Relaxed surfaces of TiAs4BaCa3 (P-43n)

Miller indices refer to the conventional cell with roughly a = 12.6 Å. A slab's termination, or an adsorbate's site, needn't be the most stable one. Unless it was free, the lattice is the bulk crystal's, which may come from another functional.

A (100) slab (32 As, 8 Ba, 24 Ca and 8 Ti atoms), relaxed in r2SCAN with the first 29 atoms held:
72
Lattice="12.6608 0 0 0 12.6608 0 0 0 27.2266" pbc="T T F"
As 1.44 1.44 11.271
As 11.221 11.221 11.271
As 10.894 5.114 11.402
As 1.767 7.547 11.402
Ca 1.188 4.497 11.543
Ca 11.473 8.164 11.543
As 7.547 1.571 11.598
As 5.114 11.09 11.598
Ca 7.518 4.618 11.665
Ca 5.142 8.043 11.665
Ba 10.73 1.931 11.762
Ba 1.931 10.73 11.762
Ti 6.33 0 12.996
Ba 4.399 4.399 14.23
Ba 8.261 8.261 14.23
Ca 1.712 1.188 14.328
Ca 10.948 11.473 14.328
As 4.759 1.217 14.395
Ca 10.827 5.142 14.449
Ca 1.834 7.518 14.449
As 7.901 11.444 14.395
As 1.217 4.564 14.59
As 11.444 8.097 14.59
As 7.77 4.891 14.722
As 4.891 7.77 14.722
As 11.09 1.767 14.945
As 1.571 10.894 14.945
Ca 8.043 1.834 14.973
Ca 4.618 10.827 14.973
Ba 2.116 1.707 7.819
Ba 10.545 10.953 7.819
As 5.385 0.935 8.045
As 7.276 11.726 8.045
Ca 5.326 4.554 8.227
Ca 7.335 8.107 8.227
As 1.77 4.958 8.336
As 10.89 7.703 8.336
As 11.294 1.501 8.4
Ca 11.488 4.497 8.382
Ca 1.172 8.164 8.382
As 1.367 11.159 8.4
As 8.152 4.871 8.484
As 4.509 7.79 8.484
Ca 8.198 1.821 8.642
Ca 4.463 10.84 8.642
Ti 0 0 9.83
Ti 3.166 6.257 9.824
Ti 9.495 6.404 9.824
Ca 4.524 1.583 11.011
Ca 8.137 11.078 11.011
As 4.587 4.694 11.059
As 8.073 7.967 11.059
Ti 12.615 3.183 16.181
Ti 6.33 6.33 16.151
Ti 0.046 9.478 16.181
Ca 4.507 1.87 17.347
Ca 8.154 10.79 17.347
As 1.479 1.822 17.508
As 11.181 10.839 17.508
As 4.854 4.925 17.583
Ca 1.835 5.128 17.617
Ca 10.825 7.533 17.617
As 7.807 7.736 17.583
As 11.341 4.609 17.662
As 1.319 8.052 17.662
Ca 10.93 1.058 17.807
Ca 1.731 11.603 17.807
As 7.894 1.203 17.964
As 4.767 11.458 17.964
Ba 8.153 4.423 18.257
Ba 4.508 8.238 18.257
Ti 6.33 0 19.272

A (110) slab (64 As, 16 Ba, 48 Ca and 16 Ti atoms), relaxed in r2SCAN with the first 86 atoms held:
144
Lattice="12.6608 0 0 0 17.905 0 0 0 33.705" pbc="T T F"
As 5.114 11.313 12.238
As 11.444 15.545 12.238
Ti 6.33 0 12.376
As 4.891 2.036 12.376
Ba 8.261 2.731 12.376
Ba 1.931 6.222 12.376
As 11.221 6.916 12.376
Ti 0 8.953 12.376
As 11.221 10.989 12.376
Ba 1.931 11.683 12.376
Ba 8.261 15.174 12.376
As 4.891 15.869 12.376
As 11.444 2.36 12.514
As 5.114 6.592 12.514
Ca 8.164 11.003 12.747
Ca 1.834 15.854 12.747
Ca 11.473 13.343 14.345
Ca 5.142 13.515 14.345
As 7.77 0 14.413
As 1.44 8.953 14.413
Ca 4.497 9.323 14.427
Ca 10.827 17.534 14.427
Ti 0 2.238 14.614
Ti 6.33 6.714 14.614
As 1.217 0.138 14.736
Ca 4.618 4.02 14.716
As 1.571 4.087 14.743
As 7.901 4.865 14.743
Ca 10.948 4.933 14.716
As 7.547 8.814 14.736
As 8.097 13.178 14.881
As 1.767 13.679 14.881
Ba 4.399 0 15.107
Ba 10.73 8.953 15.107
Ca 8.043 2.34 16.396
Ca 1.712 6.613 16.396
As 11.09 2.367 16.464
As 4.759 6.586 16.464
As 4.564 11.457 16.602
As 10.894 15.4 16.602
Ca 1.188 10.921 16.767
Ca 7.518 15.936 16.767
Ca 7.518 10.921 16.938
Ti 3.165 13.429 16.853
Ti 9.496 13.429 16.853
Ca 1.188 15.936 16.938
As 10.894 11.457 17.103
As 4.564 15.4 17.103
As 4.759 2.367 17.241
As 11.09 6.586 17.241
Ca 1.712 2.34 17.309
Ca 8.043 6.613 17.309
Ba 10.73 0 18.598
Ba 4.399 8.953 18.598
As 1.767 13.178 18.824
As 8.097 13.679 18.824
As 7.547 0.138 18.969
Ca 10.948 4.02 18.989
As 7.901 4.087 18.962
As 1.571 4.865 18.962
Ca 4.618 4.933 18.989
As 1.217 8.814 18.969
Ti 6.33 2.238 19.091
Ti 0 6.714 19.091
As 1.44 0 19.293
As 7.77 8.953 19.293
Ca 10.827 9.323 19.278
Ca 4.497 17.534 19.278
Ca 5.142 13.343 19.36
Ca 11.473 13.515 19.36
Ca 1.834 11.003 20.958
Ca 8.164 15.854 20.958
As 5.114 2.36 21.191
As 11.444 6.592 21.191
Ti 0 0 21.329
As 11.221 2.036 21.329
Ba 1.931 2.731 21.329
Ba 8.261 6.222 21.329
As 4.891 6.916 21.329
Ti 6.33 8.953 21.329
As 4.891 10.989 21.329
Ba 8.261 11.683 21.329
Ba 1.931 15.174 21.329
As 11.221 15.869 21.329
As 11.444 11.313 21.467
As 5.114 15.545 21.467
As 10.823 2.933 8.077
Ti 9.659 4.957 8.125
As 4.766 11.125 8.34
As 11.162 15.714 8.331
Ca 8.101 2.221 8.447
Ca 0.884 6.562 8.512
Ca 2.062 11.359 8.542
Ca 8.461 15.448 8.574
As 3.497 5.848 8.755
Ba 10.448 9.02 9.704
Ba 4.147 17.853 9.713
As 7.958 4.787 9.792
As 1.957 4.188 9.86
Ti 6.435 11.092 10.036
As 8.028 13.013 10.003
As 1.712 13.811 9.993
Ti 0.155 15.714 10.046
Ca 11.005 0.384 10.123
Ca 4.449 8.494 10.136
As 1.211 9.032 10.17
As 7.668 17.874 10.181
As 7.471 8.98 10.329
Ca 10.997 13.243 10.383
Ca 4.664 13.57 10.354
As 1.231 17.818 10.391
Ca 11.63 4.441 10.579
Ca 5.048 4.459 10.588
Ca 1.877 2.165 12.074
Ca 8.159 6.848 12.073
Ca 8.208 2.165 21.631
Ca 1.829 6.848 21.632
Ca 5.3 4.441 23.126
Ca 11.378 4.459 23.117
Ca 4.666 13.243 23.322
As 7.562 17.818 23.314
As 1.14 8.98 23.376
Ca 10.995 13.57 23.351
As 7.542 9.032 23.535
As 1.337 17.874 23.524
Ca 4.674 0.384 23.582
Ca 10.779 8.494 23.569
Ti 0.105 11.092 23.669
As 1.698 13.013 23.702
As 8.042 13.811 23.712
Ti 6.485 15.714 23.659
As 8.287 4.188 23.845
As 1.628 4.787 23.914
Ba 4.118 9.02 24.001
Ba 10.477 17.853 23.992
As 9.827 5.848 24.95
Ca 2.131 15.448 25.131
Ca 7.214 6.562 25.193
Ca 8.392 11.359 25.163
Ca 1.77 2.221 25.258
As 11.097 11.125 25.365
As 4.832 15.714 25.374
As 4.492 2.933 25.628
Ti 3.328 4.957 25.58

A (210) slab (64 As, 16 Ba, 48 Ca and 16 Ti atoms), relaxed in r2SCAN with the first 58 atoms held:
144
Lattice="12.6608 0 0 0 28.3103 0 0 0 29.3542" pbc="T T F"
As 10.894 17.868 12.277
Ba 4.399 24.616 12.422
Ti 0 5.662 12.663
Ti 0 12.74 12.663
Ti 3.165 19.817 12.663
Ti 9.496 19.817 12.663
Ti 0 26.895 12.663
Ba 4.399 15.019 12.903
As 10.894 21.767 13.048
As 1.217 14.77 13.211
Ca 4.618 0.243 13.323
As 11.221 7.594 13.307
As 5.114 7.945 13.278
As 1.571 0.298 13.37
Ca 7.518 22.223 13.374
Ba 1.931 8.253 13.526
As 4.564 21.608 13.524
Ca 1.188 22.169 13.537
As 7.901 1.036 13.616
Ca 10.948 1.109 13.611
As 7.77 14.799 13.562
Ca 8.164 7.49 13.663
Ca 10.827 15.156 13.666
Ti 6.33 2.831 14.078
Ca 8.043 26.428 14.385
As 1.767 18.956 14.454
As 11.09 26.432 14.458
As 1.44 5.018 14.595
Ba 8.261 11.564 14.63
As 11.444 11.96 14.616
As 8.097 19.432 14.612
Ca 4.497 5.365 14.726
As 4.891 12.223 14.85
As 7.547 4.785 14.858
Ca 5.142 18.943 15.014
Ca 11.473 19.106 15.069
Ca 1.834 12.092 15.197
As 4.759 26.186 15.196
Ba 10.73 4.799 15.254
Ca 1.712 26.139 15.251
Ti 6.33 14.155 15.494
Ca 1.712 2.171 15.736
Ba 10.73 23.512 15.734
As 4.759 2.124 15.792
Ca 1.834 16.218 15.791
Ca 11.473 9.205 15.919
Ca 5.142 9.367 15.973
As 4.891 16.087 16.138
As 7.547 23.526 16.13
Ca 4.497 22.945 16.262
As 8.097 8.879 16.376
As 11.444 16.35 16.371
Ba 8.261 16.746 16.357
As 1.44 23.292 16.393
As 11.09 1.878 16.53
As 1.767 9.354 16.534
Ca 8.043 1.883 16.603
Ti 6.33 25.479 16.909
As 7.49 26.015 7.957
Ba 8.086 23.065 8.901
As 4.907 23.237 9.264
As 4.786 9.029 9.577
Ti 5.988 25.496 9.66
Ca 2.053 9.064 9.81
Ca 2.211 22.953 9.85
Ba 10.649 6.448 10.118
Ca 1.981 27.185 10.426
Ba 8.249 27.921 10.433
Ca 5.284 20.664 10.544
Ca 11.553 20.182 10.6
As 4.761 27.445 10.571
As 1.384 6.338 10.684
As 7.593 6.366 10.698
As 8.199 20.232 10.657
As 1.726 20.312 10.73
As 11.535 27.687 10.745
Ca 4.497 6.132 10.885
As 11.081 13.232 10.975
Ti 6.516 8.476 11.097
Ca 8.388 13.089 11.153
Ba 1.815 2.972 11.591
As 7.977 10.335 11.735
As 7.729 24.831 11.72
As 1.592 10.977 11.931
As 1.135 24.719 11.92
Ca 10.636 24.694 11.928
As 11.167 3.814 11.995
Ca 8.184 3.876 11.969
Ca 1.106 17.408 12
As 4.653 18.02 11.957
Ca 10.957 10.293 12.074
As 5.024 3.487 12.176
Ca 4.597 10.686 12.206
Ca 7.568 17.558 12.198
Ca 8.139 20.87 17.348
Ca 7.342 6.299 17.42
Ca 10.872 13.19 17.397
Ba 1.95 20.114 17.383
Ca 4.564 27.916 17.45
Ca 1.286 6.191 17.47
As 7.713 13.532 17.528
As 7.75 27.37 17.506
As 1.667 27.914 17.544
As 1.246 13.495 17.639
Ca 10.755 27.357 17.635
As 4.463 6.595 17.679
As 5.204 20.332 17.702
As 11.219 20.687 17.715
As 10.956 6.434 18.008
Ba 4.316 13.451 18.197
Ti 9.487 8.364 18.339
Ti 0.014 22.648 18.323
Ti 0.19 1.335 18.41
Ti 3.154 8.649 18.368
Ti 0.151 15.511 18.439
As 1.286 3.55 18.626
Ba 4.241 3.549 18.671
As 10.797 10.393 18.803
Ca 7.636 10.761 18.769
Ca 4.693 17.657 18.791
As 4.94 24.899 18.821
Ca 11.002 17.974 18.871
As 4.744 10.409 18.951
Ca 1.003 10.925 19
As 1.716 17.317 19.015
As 11.148 24.474 18.966
Ca 11.106 3.624 19.117
Ca 8.129 24.579 19.136
As 8.033 17.969 19.308
Ba 1.691 25.455 19.517
Ca 8.489 15.225 19.876
Ti 6.567 19.853 19.936
As 11.353 0.817 20.129
As 11.203 15.018 20.089
Ca 4.517 22.22 20.058
As 8.059 7.841 20.182
As 1.856 8.147 20.3
As 1.405 21.989 20.288
As 7.58 21.997 20.31
Ca 5.239 7.944 20.397
Ca 11.69 8.011 20.404
Ba 10.629 21.832 20.841
Ca 2.103 19.28 21.133
As 4.822 19.309 21.436

A (211) slab (64 As, 16 Ba, 48 Ca and 16 Ti atoms), relaxed in r2SCAN with the first 68 atoms held:
144
Lattice="17.905 0 0 0 21.9291 0 0 0 27.2607" pbc="T T F"
Ti 8.953 0 11.543
As 8.953 2.494 11.543
As 4.087 2.84 11.459
As 13.679 3.065 11.539
Ti 13.429 5.482 11.543
Ba 8.953 7.62 11.543
Ca 4.933 8.066 11.495
Ti 8.953 10.965 11.543
As 8.953 13.458 11.543
As 13.818 13.804 11.459
As 4.226 14.03 11.539
Ti 4.476 16.447 11.543
Ba 8.953 18.585 11.543
Ca 12.972 19.03 11.495
Ca 13.343 8.671 11.709
Ca 4.562 19.636 11.709
As 15.4 6.494 12.54
As 2.505 17.459 12.54
As 2.367 6.72 12.62
As 15.538 17.685 12.62
Ca 15.854 1.361 12.826
As 11.457 6.085 12.829
Ti 2.238 9.137 12.835
Ca 2.051 12.326 12.826
As 6.448 17.05 12.829
Ti 15.667 20.102 12.835
Ba 6.222 1.115 13.119
Ba 11.683 1.115 13.119
As 6.586 6.085 13.069
Ba 6.222 12.079 13.119
Ba 11.683 12.079 13.119
As 11.319 17.05 13.069
Ca 2.051 0.756 13.254
Ca 15.854 11.72 13.254
Ba 0 4.77 13.558
Ba 0 15.734 13.558
As 0.138 9.74 13.899
As 8.953 10.133 13.894
As 17.767 20.705 13.899
As 8.953 21.098 13.894
Ca 9.323 4.271 14.03
Ca 4.02 4.577 13.962
Ca 8.582 15.235 14.03
Ca 13.885 15.541 13.962
As 4.087 9.939 14.192
As 13.818 20.904 14.192
As 13.679 9.939 14.431
As 4.226 20.904 14.431
Ca 13.515 4.577 14.605
Ca 4.391 15.541 14.605
Ca 10.921 8.066 15.048
Ca 6.984 19.03 15.048
Ca 15.936 7.926 15.147
Ca 1.969 18.89 15.147
Ca 6.613 8.671 15.262
Ca 11.292 19.636 15.262
Ti 6.714 5.482 15.419
Ti 11.191 16.447 15.419
As 2.036 2.824 15.536
As 15.869 2.824 15.536
As 2.036 13.788 15.536
As 15.869 13.788 15.536
As 6.592 3.065 15.638
As 11.313 14.03 15.638
As 11.313 2.84 15.798
Ca 2.34 7.926 15.789
As 6.592 13.804 15.798
Ca 15.565 18.89 15.789
As 2.478 2.501 7.994
As 15.427 13.466 7.994
Ca 17.79 0.457 9.084
Ca 4.756 0.572 9.119
Ca 0.115 11.422 9.084
Ca 13.15 11.536 9.119
As 13.195 6.038 9.26
As 4.71 17.002 9.26
Ca 13.391 0.526 9.96
Ca 15.711 4.522 9.993
Ca 4.514 11.491 9.96
Ca 2.194 15.487 9.993
Ti 2.215 1.859 10.22
Ti 15.69 12.824 10.22
Ca 2.29 4.84 10.252
Ca 15.615 15.804 10.252
Ca 11.101 4.085 10.371
As 6.861 10.002 10.449
As 15.583 10.362 10.382
Ca 6.804 15.049 10.371
As 11.044 20.967 10.449
As 2.322 21.326 10.382
As 2.195 9.938 10.455
As 11.005 10.192 10.461
As 15.71 20.903 10.455
As 6.9 21.157 10.461
As 0.004 2.8 10.947
As 17.901 13.765 10.947
Ca 6.647 4.057 11.087
Ca 11.258 15.021 11.087
Ca 17.372 8.385 11.448
Ca 0.533 19.349 11.448
Ca 8.792 1.05 16.437
Ca 9.113 12.015 16.437
As 4.769 6.394 16.491
As 8.732 6.428 16.487
As 13.244 6.622 16.547
As 9.173 17.393 16.487
As 13.136 17.359 16.491
As 4.661 17.586 16.547
Ca 4.319 1.087 16.576
Ca 13.673 1.217 16.601
As 0.156 6.28 16.607
Ca 13.586 12.052 16.576
Ca 4.232 12.182 16.601
As 17.749 17.244 16.607
Ti 17.843 3.778 16.667
Ti 0.062 14.743 16.667
Ti 13.347 9.023 16.826
Ti 4.558 19.988 16.826
Ba 0.134 0.427 17.084
Ba 17.771 11.392 17.084
As 11.266 10.172 17.359
As 6.639 21.137 17.359
As 6.548 10.441 17.588
As 11.357 21.406 17.588
Ca 11.161 4.934 17.772
Ca 6.744 15.898 17.772
As 15.304 9.751 17.913
As 2.601 20.715 17.913
Ca 7.308 4.402 18.18
Ca 10.597 15.367 18.18
Ti 11.234 1.866 18.281
Ba 2.603 4.769 18.271
Ti 6.671 12.83 18.281
Ba 15.302 15.734 18.271
Ba 15.359 5.331 18.632
Ba 2.546 16.295 18.632
As 17.891 3.123 18.928
Ba 8.897 8.931 18.858
As 0.014 14.088 18.928
Ba 9.008 19.895 18.858
As 13.193 3.001 18.995
As 4.712 13.965 18.995
As 9.196 2.743 19.154
As 8.709 13.707 19.154
